Relaxed crystal structures

Cu2IrGa (P4/mmm), relaxed in r2SCAN:
{"group": "P4/mmm", "cell": {"a": 3.634, "c": 3.873}, "sites": [["Cu", "2e", 0, 0.5, 0.5], ["Ir", "1a", 0, 0, 0], ["Ga", "1c", 0.5, 0.5, 0]]}

Cu15Ga4Ge (P4/mmm), relaxed in r2SCAN:
{"group": "P4/mmm", "cell": {"a": 3.651, "c": 18.253}, "sites": [["Cu", "1a", 0, 0, 0], ["Cu", "2e", 0, 0.5, 0.5], ["Cu", "2g", 0, 0, 0.2001], ["Cu", "2g", 0, 0, 0.4003], ["Cu", "4i", 0, 0.5, 0.1004], ["Cu", "4i", 0, 0.5, 0.3005], ["Ga", "2h", 0.5, 0.5, 0.2008], ["Ga", "2h", 0.5, 0.5, 0.4003], ["Ge", "1c", 0.5, 0.5, 0]]}
